Relaxed point defects in YMgNi4 (F-43m)

Each is one defect in a periodic cell, named by the atoms that it adds and removes. Nearby atoms may have rearranged, and its site needn't be the most stable one. Unless it was free, the lattice is the bulk crystal's, which may come from another functional.

One interstitial H atom (HMg2Ni8Y2, net moment 0.6 μB), relaxed in r2SCAN with the lattice free:
13
Lattice="-3.5042 0 3.5042 3.5042 0 3.5042 0 7.0015 0" pbc="T T T"
Ni 0.867 4.379 0.874
Mg 1.748 1.739 1.755
Ni 2.629 4.379 2.637
Ni 0.867 6.101 2.637
Ni -0.834 0.788 2.678
Y -0.004 3.495 3.508
Y 3.5 6.985 3.508
Ni 0.826 0.788 4.338
Ni 2.67 2.69 4.338
Ni -0.875 6.101 4.379
H 1.748 1.739 5.26
Mg 1.748 5.24 5.26
Ni 0.826 2.69 6.182
